Relaxed structures: Fm-3m BaTe(100) on P-421m BaSe3(100)

6 cells of BaTe(100) on 5 of BaSe3(100), with [03-1] along [012]; the film is strained by +4.3% and +0.2% in the plane and −0.4% along its normal. The learned potential PET-MAD placed the film on the substrate, for up to three pairs of terminations. DFT then relaxed up to 6 Å on each side of the interface, with the rest of the substrate held and the rest of the film rigid, and the same atoms of each slab alone.

The interface (71 Ba, 105 Se and 36 Te atoms), relaxed in r2SCAN+rVV10:
212
Lattice="-8.4572 7.3075 0 -12.6858 -7.3075 0 0 0 60.48" pbc="T T F"
Se -14.807 -5.302 7.87
Se -10.578 -5.302 7.87
Se -14.807 2.006 7.87
Se -10.578 2.006 7.87
Se -6.35 2.006 7.87
Se -16.136 -3.857 9.169
Se -11.907 -3.857 9.169
Se -7.679 -3.857 9.169
Se -11.907 3.45 9.169
Se -7.679 3.45 9.169
Ba -12.663 -7.22 9.572
Ba -16.892 0.088 9.572
Ba -12.663 0.088 9.572
Ba -8.434 0.088 9.572
Ba -4.206 0.088 9.572
Se -14.834 -2.351 10.565
Se -10.606 -2.351 10.565
Se -6.377 -2.351 10.565
Se -10.606 4.957 10.565
Se -6.377 4.957 10.565
Se -10.513 -5.848 11.651
Se -14.741 1.46 11.651
Se -10.513 1.46 11.651
Se -6.284 1.46 11.651
Se -2.055 1.46 11.651
Ba -16.898 -3.595 12.966
Ba -12.669 -3.595 12.966
Ba -8.441 -3.595 12.966
Se -17.648 0.042 13.048
Se -13.419 0.042 13.048
Se -9.19 0.042 13.048
Se -4.962 0.042 13.048
Se -0.733 0.042 13.048
Ba -12.669 3.712 12.966
Ba -8.441 3.712 12.966
Se -18.971 -1.397 14.392
Se -14.742 -1.397 14.392
Se -10.513 -1.398 14.392
Se -6.285 -1.397 14.392
Se -10.513 5.91 14.392
Se -14.858 -5.051 15.251
Se -10.63 -5.051 15.251
Se -14.858 2.256 15.251
Se -10.63 2.256 15.251
Se -6.401 2.256 15.251
Se -16.19 -3.654 16.648
Se -11.961 -3.654 16.648
Se -7.733 -3.654 16.648
Ba -16.914 0 16.648
Ba -12.686 0 16.648
Ba -8.457 0 16.648
Ba -4.229 0 16.648
Ba 0 0 16.648
Se -11.961 3.654 16.648
Se -7.733 3.654 16.648
Se -14.858 -2.256 18.046
Se -10.63 -2.256 18.046
Se -6.401 -2.256 18.046
Se -10.63 5.051 18.046
Se -6.401 5.051 18.046
Se -10.513 -5.91 18.905
Se -14.742 1.398 18.905
Se -10.513 1.398 18.905
Se -6.285 1.398 18.905
Se -2.056 1.398 18.905
Ba -12.686 -3.654 20.302
Ba -8.457 -3.654 20.302
Se -17.639 0 20.302
Se -13.41 0 20.302
Se -9.182 0 20.302
Se -4.953 0 20.302
Se -0.724 0 20.302
Ba -12.686 3.654 20.302
Ba -8.457 3.654 20.302
Ba -4.229 3.654 20.302
Se -18.971 -1.397 21.699
Se -14.742 -1.397 21.699
Se -10.513 -1.398 21.699
Se -6.285 -1.397 21.699
Se -10.513 5.91 21.699
Se -14.858 -5.051 22.558
Se -10.63 -5.051 22.558
Se -14.858 2.256 22.558
Se -10.63 2.256 22.558
Se -6.401 2.256 22.558
Se -16.19 -3.654 23.956
Se -11.961 -3.654 23.956
Se -7.733 -3.654 23.956
Ba -16.914 0 23.956
Ba -12.686 0 23.956
Ba -8.457 0 23.956
Ba -4.229 0 23.956
Ba 0 0 23.956
Se -11.961 3.654 23.956
Se -7.733 3.654 23.956
Se -14.858 -2.256 25.353
Se -10.63 -2.256 25.353
Se -6.401 -2.256 25.353
Se -10.63 5.051 25.353
Se -6.401 5.051 25.353
Se -10.513 -5.91 26.212
Se -14.742 1.398 26.212
Se -10.513 1.398 26.212
Se -6.285 1.398 26.212
Se -2.056 1.398 26.212
Se -17.638 -0.033 27.55
Se -13.373 -0.012 27.525
Ba -12.689 -3.689 27.648
Ba -8.492 -3.606 27.563
Se -9.178 0 27.592
Se -4.961 0.006 27.613
Se -0.729 -0.015 27.596
Ba -8.444 3.61 27.606
Ba -12.661 3.631 27.714
Ba -4.211 3.589 27.678
Se -14.714 -1.389 28.933
Se -18.971 -1.431 28.957
Se -10.549 -1.373 28.994
Se -6.3 -1.39 29.019
Se -10.472 5.885 29.063
Se -15.028 2.286 29.71
Se -10.653 -4.943 29.921
Se -14.913 -5.097 29.999
Se -10.418 2.389 30.041
Se -6.418 2.263 30.128
Ba -16.891 0.078 30.947
Ba -12.706 0.244 30.937
Ba -21.025 0.051 31.066
Se -7.756 -3.61 31.2
Se -12.024 -3.486 31.229
Ba -4.211 -0.213 31.217
Ba -8.511 -0.118 31.183
Se -12.07 3.665 31.197
Se -16.186 -3.555 31.322
Se -7.748 3.771 31.472
Se -14.826 -1.909 32.37
Se -6.161 5.189 32.606
Se -6.326 -2.242 32.729
Se -10.858 -1.829 32.703
Se -10.086 5.457 33.142
Te -10.014 0.523 34.733
Ba -12.185 3.51 34.704
Ba -8.612 -2.91 34.936
Te -15.095 1.361 34.866
Ba -6.871 2.541 34.885
Te -5.198 -0.495 34.975
Te -11.592 -4.854 35.149
Ba -13.256 -1.717 35.131
Ba -18.132 -0.388 35.286
Ba -2.082 1.054 35.253
Te -16.441 -3.377 35.436
Te -8.804 5.429 35.399
Ba -10.179 0.395 38.417
Te -12.026 3.405 38.448
Te -8.448 -2.699 38.483
Ba -5.32 -0.838 38.493
Ba -15.1 1.555 38.477
Te -7.077 2.22 38.507
Ba -11.606 -4.557 38.587
Te -13.302 -1.467 38.6
Ba -16.543 -3.322 38.7
Te -18.331 -0.296 38.656
Te -2.12 0.928 38.662
Ba -8.891 5.189 38.713
Te -11.63 -4.524 42.068
Te -16.563 -3.306 42.068
Ba -8.459 -2.697 42.068
Ba -13.392 -1.479 42.068
Te -5.287 -0.87 42.068
Ba -18.325 -0.261 42.068
Te -10.22 0.348 42.068
Ba -2.116 0.957 42.068
Te -15.154 1.565 42.068
Ba -7.049 2.174 42.068
Ba -11.982 3.392 42.068
Te -8.811 5.219 42.068
Ba -11.63 -4.524 45.565
Ba -16.563 -3.306 45.565
Te -8.459 -2.697 45.565
Te -13.392 -1.479 45.565
Ba -5.287 -0.87 45.565
Te -18.325 -0.261 45.565
Ba -10.22 0.348 45.565
Te -2.116 0.957 45.565
Ba -15.154 1.565 45.565
Te -7.049 2.174 45.565
Te -11.982 3.392 45.565
Ba -8.811 5.219 45.565
Te -11.63 -4.521 49.047
Te -16.563 -3.303 49.047
Te -5.287 -0.868 49.047
Te -10.22 0.35 49.047
Te -15.153 1.568 49.047
Te -8.81 5.222 49.047
Ba -8.448 -2.693 49.072
Ba -13.382 -1.475 49.072
Ba -18.315 -0.257 49.072
Ba -2.105 0.961 49.072
Ba -7.039 2.179 49.072
Ba -11.972 3.397 49.072
Ba -11.619 -4.523 52.449
Ba -16.552 -3.305 52.449
Ba -5.276 -0.87 52.449
Ba -10.209 0.348 52.449
Ba -15.142 1.566 52.449
Ba -8.8 5.22 52.449
Te -8.448 -2.693 52.533
Te -13.382 -1.475 52.533
Te -18.315 -0.257 52.533
Te -2.106 0.961 52.533
Te -7.039 2.179 52.533
Te -11.972 3.397 52.533

The strained slab of Fm-3m BaTe(100) alone (36 Ba and 36 Te atoms), relaxed in r2SCAN+rVV10:
72
Lattice="-8.4572 7.3075 0 -12.6858 -7.3075 0 0 0 30.72" pbc="T T F"
Te -11.618 -4.49 6.644
Te -16.551 -3.272 6.644
Te -5.275 -0.836 6.644
Te -10.208 0.382 6.644
Te -15.142 1.6 6.644
Te -8.799 5.253 6.644
Ba -8.445 -2.667 6.728
Ba -13.378 -1.449 6.728
Ba -18.311 -0.231 6.728
Ba -2.102 0.987 6.728
Ba -7.035 2.205 6.728
Ba -11.969 3.423 6.728
Ba -11.621 -4.492 10.104
Ba -16.555 -3.275 10.104
Te -8.45 -2.662 10.129
Te -13.384 -1.444 10.129
Ba -5.278 -0.839 10.104
Te -18.317 -0.226 10.129
Ba -10.212 0.379 10.104
Te -2.108 0.992 10.129
Ba -15.145 1.597 10.104
Te -7.041 2.21 10.129
Te -11.974 3.428 10.129
Ba -8.802 5.251 10.104
Te -11.625 -4.493 13.611
Te -16.558 -3.275 13.611
Ba -8.454 -2.666 13.611
Ba -13.387 -1.448 13.611
Te -5.282 -0.839 13.611
Ba -18.32 -0.23 13.611
Te -10.216 0.379 13.611
Ba -2.111 0.988 13.611
Te -15.149 1.597 13.611
Ba -7.044 2.206 13.611
Ba -11.977 3.424 13.611
Te -8.806 5.25 13.611
Ba -11.625 -4.493 17.108
Ba -16.558 -3.275 17.108
Te -8.454 -2.666 17.108
Te -13.387 -1.448 17.108
Ba -5.282 -0.839 17.108
Te -18.32 -0.23 17.108
Ba -10.216 0.379 17.108
Te -2.111 0.988 17.108
Ba -15.149 1.597 17.108
Te -7.044 2.206 17.108
Te -11.977 3.424 17.108
Ba -8.806 5.25 17.108
Te -11.625 -4.49 20.59
Te -16.558 -3.272 20.59
Ba -8.443 -2.662 20.614
Ba -13.377 -1.444 20.614
Te -5.282 -0.836 20.59
Ba -18.31 -0.226 20.614
Te -10.215 0.382 20.59
Ba -2.1 0.992 20.614
Te -15.148 1.599 20.59
Ba -7.034 2.21 20.614
Ba -11.967 3.428 20.614
Te -8.806 5.253 20.59
Ba -11.614 -4.492 23.991
Ba -16.547 -3.274 23.991
Ba -5.271 -0.838 23.991
Ba -10.204 0.38 23.991
Ba -15.137 1.598 23.991
Ba -8.795 5.251 23.991
Te -8.444 -2.662 24.076
Te -13.377 -1.444 24.076
Te -18.31 -0.226 24.076
Te -2.101 0.992 24.076
Te -7.034 2.21 24.076
Te -11.967 3.428 24.076
